Relaxed structures: HfZr2

One point defect at a time was put into HfZr2: Zr vacancy; Zr-on-Hf antisite; Hf interstitial. The perfect cell has 36 atoms. Its lattice was held, and the atoms relaxed.

A neutral Zr vacancy in HfZr2 (P6/mmm), 36-atom cell, relaxed in r2SCAN:
{"group": "P-6m2", "cell": {"a": 10.017, "c": 9.381}, "sites": [["Hf", "1d", "1/3", "2/3", 0.5], ["Hf", "2h", "1/3", "2/3", 0.1717], ["Hf", "3k", 0.3297, 0.1649, 0.5], ["Hf", "6n", 0.339, 0.1695, 0.1683], ["Zr", "1e", "2/3", "1/3", 0], ["Zr", "2g", 0, 0, 0.3187], ["Zr", "2i", "2/3", "1/3", 0.3366], ["Zr", "3j", 0.0193, 0.5097, 0], ["Zr", "3j", 0.1338, 0.2677, 0], ["Zr", "6n", 0.0003, 0.5001, 0.3345], ["Zr", "6n", 0.1677, 0.3354, 0.3282]]}

A neutral Zr vacancy in HfZr2 (P6/mmm), 36-atom cell, relaxed in PBEsol:
{"group": "P-6m2", "cell": {"a": 9.893, "c": 9.27}, "sites": [["Hf", "1c", "1/3", "2/3", 0], ["Hf", "2h", "1/3", "2/3", 0.3287], ["Hf", "3j", 0.3291, 0.1646, 0], ["Hf", "6n", 0.3384, 0.1692, 0.3313], ["Zr", "1f", "2/3", "1/3", 0.5], ["Zr", "2g", 0, 0, 0.1806], ["Zr", "2i", "2/3", "1/3", 0.1641], ["Zr", "3k", 0.0203, 0.5102, 0.5], ["Zr", "3k", 0.1321, 0.2642, 0.5], ["Zr", "6n", 0.0001, 0.5001, 0.1656], ["Zr", "6n", 0.1677, 0.3355, 0.1726]]}

A neutral Zr-on-Hf antisite in HfZr2 (P6/mmm), 36-atom cell, relaxed in r2SCAN:
{"group": "P6/mmm", "cell": {"a": 10.017, "c": 9.381}, "sites": [["Hf", "2e", 0, 0, 0.3341], ["Hf", "3f", 0, 0.5, 0], ["Hf", "6i", 0, 0.5, 0.3334], ["Zr", "1a", 0, 0, 0], ["Zr", "2d", "1/3", "2/3", 0.5], ["Zr", "4h", "1/3", "2/3", 0.1668], ["Zr", "6m", 0.1667, 0.3334, 0.5], ["Zr", "12o", 0.167, 0.334, 0.1671]]}

A neutral Zr-on-Hf antisite in HfZr2 (P6/mmm), 36-atom cell, relaxed in PBEsol:
{"group": "P6/mmm", "cell": {"a": 9.893, "c": 9.27}, "sites": [["Hf", "2e", 0, 0, 0.3341], ["Hf", "3f", 0, 0.5, 0], ["Hf", "6i", 0, 0.5, 0.3334], ["Zr", "1a", 0, 0, 0], ["Zr", "2d", "1/3", "2/3", 0.5], ["Zr", "4h", "1/3", "2/3", 0.1668], ["Zr", "6m", 0.1667, 0.3334, 0.5], ["Zr", "12o", 0.167, 0.3339, 0.167]]}

A neutral Hf interstitial in HfZr2 (P6/mmm), 36-atom cell, relaxed in r2SCAN:
{"group": "Cmmm", "cell": {"a": 10.017, "b": 17.35, "c": 9.381}, "sites": [["Hf", "2b", 0, 0.5, 0], ["Hf", "4e", 0.25, 0.25, 0], ["Hf", "4g", 0.1202, 0, 0], ["Hf", "4k", 0, 0, 0.3245], ["Hf", "4l", 0, 0.5, 0.3396], ["Hf", "8m", 0.25, 0.25, 0.3348], ["Zr", "4j", 0, 0.17, 0.5], ["Zr", "4j", 0, 0.3366, 0.5], ["Zr", "8n", 0, 0.1571, 0.1676], ["Zr", "8n", 0, 0.3243, 0.1695], ["Zr", "8q", 0.2456, 0.0839, 0.5], ["Zr", "16r", 0.2283, 0.411, 0.1809]]}

A neutral Hf interstitial in HfZr2 (P6/mmm), 36-atom cell, relaxed in PBEsol:
{"group": "Amm2", "cell": {"a": 9.27, "b": 17.136, "c": 9.893}, "sites": [["Hf", "2a", 0, 0, 0.1277], ["Hf", "2a", 0, 0, 0.5059], ["Hf", "2a", 0, 0, 0.8838], ["Hf", "4c", 0.3253, 0, 0.0058], ["Hf", "4c", 0.3397, 0, 0.5058], ["Hf", "4d", 0, 0.25, 0.2558], ["Hf", "8f", 0.3351, 0.25, 0.2558], ["Zr", "4e", 0.5, 0.0839, 0.2506], ["Zr", "4e", 0.5, 0.0839, 0.761], ["Zr", "4e", 0.5, 0.1629, 0.5058], ["Zr", "4e", 0.5, 0.1708, 0.0058], ["Zr", "8f", 0.1673, 0.1562, 0.0058], ["Zr", "8f", 0.1691, 0.1777, 0.5058], ["Zr", "8f", 0.1819, 0.0893, 0.2788], ["Zr", "8f", 0.1819, 0.0893, 0.7329]]}
